Relaxed surfaces of MgSiAl2N4 (Pmn21)

Miller indices refer to the conventional cell with roughly a = 6.3 Å, b = 5.3 Å, c = 5.0 Å. A slab's termination, or an adsorbate's site, needn't be the most stable one. Unless it was free, the lattice is the bulk crystal's, which may come from another functional.

A (010) slab with H added as an adsorbate (8 Al, 1 H, 4 Mg, 16 N and 4 Si atoms, net moment 1 μB), relaxed in RPBE with the first 20 atoms held:
33
Lattice="5.0575 0 0 0 6.4138 0 0 0 23.5974" pbc="T T F"
N 2.967 3.207 5.94
Mg 5.009 3.207 5.976
N 3.284 0 6.285
Si 4.926 0 6.529
N 0.636 1.453 6.947
Al 2.564 1.679 6.86
Al 2.564 4.735 6.86
N 0.636 4.961 6.947
Al 5.041 1.627 8.801
N 3.141 1.781 8.752
N 3.141 4.632 8.752
Al 5.041 4.787 8.801
N 0.749 3.207 9.473
Mg 2.571 0 9.637
Si 2.523 3.207 9.575
N 0.422 0 9.768
N 2.95 3.207 11.33
Si 5.051 0 11.523
Mg 0.043 3.207 11.46
N 3.278 0 11.624
Al 2.53 1.607 12.322
Al 2.53 4.807 12.323
N 0.625 1.413 12.361
N 0.625 5.001 12.361
N 3.17 1.766 14.137
N 3.171 4.647 14.137
Al 0.014 1.635 14.181
Al 0.015 4.779 14.181
N 0.779 3.207 14.806
Si 2.495 3.207 14.931
Mg 2.534 6.413 14.951
N 0.459 0 15.11
H 0.206 0.002 16.106

A (010) slab (8 Al, 4 Mg, 16 N and 4 Si atoms), relaxed in RPBE with the first 20 atoms held:
32
Lattice="5.0575 0 0 0 6.4138 0 0 0 23.5974" pbc="T T F"
N 2.967 3.207 5.94
Mg 5.009 3.207 5.976
N 3.284 0 6.285
Si 4.926 0 6.529
N 0.636 1.453 6.947
Al 2.564 1.679 6.86
Al 2.564 4.735 6.86
N 0.636 4.961 6.947
Al 5.041 1.627 8.801
N 3.141 1.781 8.752
N 3.141 4.632 8.752
Al 5.041 4.787 8.801
N 0.749 3.207 9.473
Mg 2.571 0 9.637
Si 2.523 3.207 9.575
N 0.422 0 9.768
N 2.95 3.207 11.33
Si 5.051 0 11.523
Mg 0.043 3.207 11.46
N 3.278 0 11.624
N 0.613 1.426 12.344
Al 2.511 1.58 12.295
Al 2.511 4.834 12.295
N 0.613 4.988 12.344
N 3.166 1.754 14.148
N 3.166 4.659 14.148
Al 0.035 1.529 14.237
Al 0.036 4.885 14.238
Si 2.398 3.207 14.566
N 0.756 3.207 14.812
Mg 2.479 6.413 15.116
N 0.438 0 15.155

A (110) slab with H added as an adsorbate (8 Al, 1 H, 4 Mg, 16 N and 4 Si atoms, net moment 1 μB), relaxed in RPBE with the first 16 atoms held:
33
Lattice="5.0575 0 0 0 8.3868 0 0 0 21.8498" pbc="T T F"
Mg 2.505 7.733 5.943
N 0.476 7.853 6.019
N 3.171 5.883 6.338
Al 4.945 6.181 6.445
N 0.633 2.219 7.042
Al 2.429 2.276 7.221
Si 0.025 0.592 7.266
N 3.289 0.662 7.378
N 0.755 5.194 7.76
Si 2.527 5.314 7.828
Al 0.001 3.524 8.24
N 3.153 3.677 8.155
N 0.611 0.067 8.897
Al 2.529 8.261 9.008
N 2.934 6.382 9.246
Mg 0.058 6.455 9.292
N 0.42 3.035 10.123
Mg 2.583 2.963 10.111
Al 5.048 1.15 10.334
N 3.141 0.97 10.429
Al 2.539 5.9 11.111
N 0.628 5.752 11.204
Si 5.021 4.133 11.447
N 3.282 4.235 11.596
N 0.761 0.391 11.958
Si 2.558 0.469 12.068
Al 4.952 7.169 12.119
N 3.16 7.222 12.283
N 0.659 3.551 12.994
Al 2.591 3.404 13.215
N 3.007 1.591 13.289
Mg 5.038 1.643 13.426
H 0.28 4.169 13.725

A (110) slab with H added as an adsorbate (8 Al, 1 H, 4 Mg, 16 N and 4 Si atoms, net moment 1 μB), relaxed in RPBE with the first 16 atoms held:
33
Lattice="5.0575 0 0 0 8.3868 0 0 0 21.8498" pbc="T T F"
Mg 2.505 7.733 5.943
N 0.476 7.853 6.019
N 3.171 5.883 6.338
Al 4.945 6.181 6.445
N 0.633 2.219 7.042
Al 2.429 2.276 7.221
Si 0.025 0.592 7.266
N 3.289 0.662 7.378
N 0.755 5.194 7.76
Si 2.527 5.314 7.828
Al 0.001 3.524 8.24
N 3.153 3.677 8.155
N 0.611 0.067 8.897
Al 2.529 8.261 9.008
N 2.934 6.382 9.246
Mg 0.058 6.455 9.292
Mg 2.57 2.976 10.041
N 0.403 3.033 10.095
Al 0.012 1.148 10.33
N 3.15 0.998 10.447
Al 2.528 5.878 11.111
N 0.621 5.716 11.242
Si 0.005 4.08 11.528
N 3.283 4.188 11.605
N 0.773 0.347 11.886
Si 2.526 0.346 11.962
N 3.181 7.184 12.266
Al 5.027 7.089 12.382
Al 2.389 3.268 12.907
N 0.612 3.41 13.008
N 3.01 1.522 13.308
Mg 0.052 1.51 13.469
H 2.663 1.111 14.187

A (110) slab with H added as an adsorbate (8 Al, 1 H, 4 Mg, 16 N and 4 Si atoms, net moment 1 μB), relaxed in RPBE with the first 16 atoms held:
33
Lattice="5.0575 0 0 0 8.3868 0 0 0 21.8498" pbc="T T F"
Mg 2.505 7.733 5.943
N 0.476 7.853 6.019
N 3.171 5.883 6.338
Al 4.945 6.181 6.445
N 0.633 2.219 7.042
Al 2.429 2.276 7.221
Si 0.025 0.592 7.266
N 3.289 0.662 7.378
N 0.755 5.194 7.76
Si 2.527 5.314 7.828
Al 0.001 3.524 8.24
N 3.153 3.677 8.155
N 0.611 0.067 8.897
Al 2.529 8.261 9.008
N 2.934 6.382 9.246
Mg 0.058 6.455 9.292
N 0.4 3.032 10.099
Mg 2.59 2.979 10.072
Al 0.026 1.135 10.364
N 3.158 0.946 10.453
Al 2.513 5.876 11.065
N 0.627 5.752 11.206
Si 0.016 4.119 11.528
N 3.292 4.241 11.609
N 0.764 0.384 11.951
Si 2.513 0.511 12.078
N 3.228 7.283 12.121
Al 0.043 7.077 12.452
Al 2.423 3.257 12.934
N 0.644 3.497 13
N 3.017 1.578 13.332
Mg 5.055 1.64 13.438
H 0.267 6.869 14.046

A (110) slab (8 Al, 4 Mg, 16 N and 4 Si atoms), relaxed in RPBE with the first 16 atoms held:
32
Lattice="5.0575 0 0 0 8.3868 0 0 0 21.8498" pbc="T T F"
Mg 2.505 7.733 5.943
N 0.476 7.853 6.019
N 3.171 5.883 6.338
Al 4.945 6.181 6.445
N 0.633 2.219 7.042
Al 2.429 2.276 7.221
Si 0.025 0.592 7.266
N 3.289 0.662 7.378
N 0.755 5.194 7.76
Si 2.527 5.314 7.828
Al 0.001 3.524 8.24
N 3.153 3.677 8.155
N 0.611 0.067 8.897
Al 2.529 8.261 9.008
N 2.934 6.382 9.246
Mg 0.058 6.455 9.292
N 0.406 3.035 10.105
Mg 2.586 2.962 10.059
Al 0 1.155 10.343
N 3.14 0.962 10.453
Al 2.529 5.894 11.111
N 0.624 5.742 11.196
Si 5.055 4.105 11.523
N 3.283 4.224 11.591
N 0.76 0.369 11.974
Si 2.553 0.439 12.085
Al 4.958 7.142 12.13
N 3.161 7.198 12.309
Al 2.416 3.238 12.906
N 0.642 3.537 13.014
N 3.005 1.567 13.329
Mg 5.033 1.687 13.407
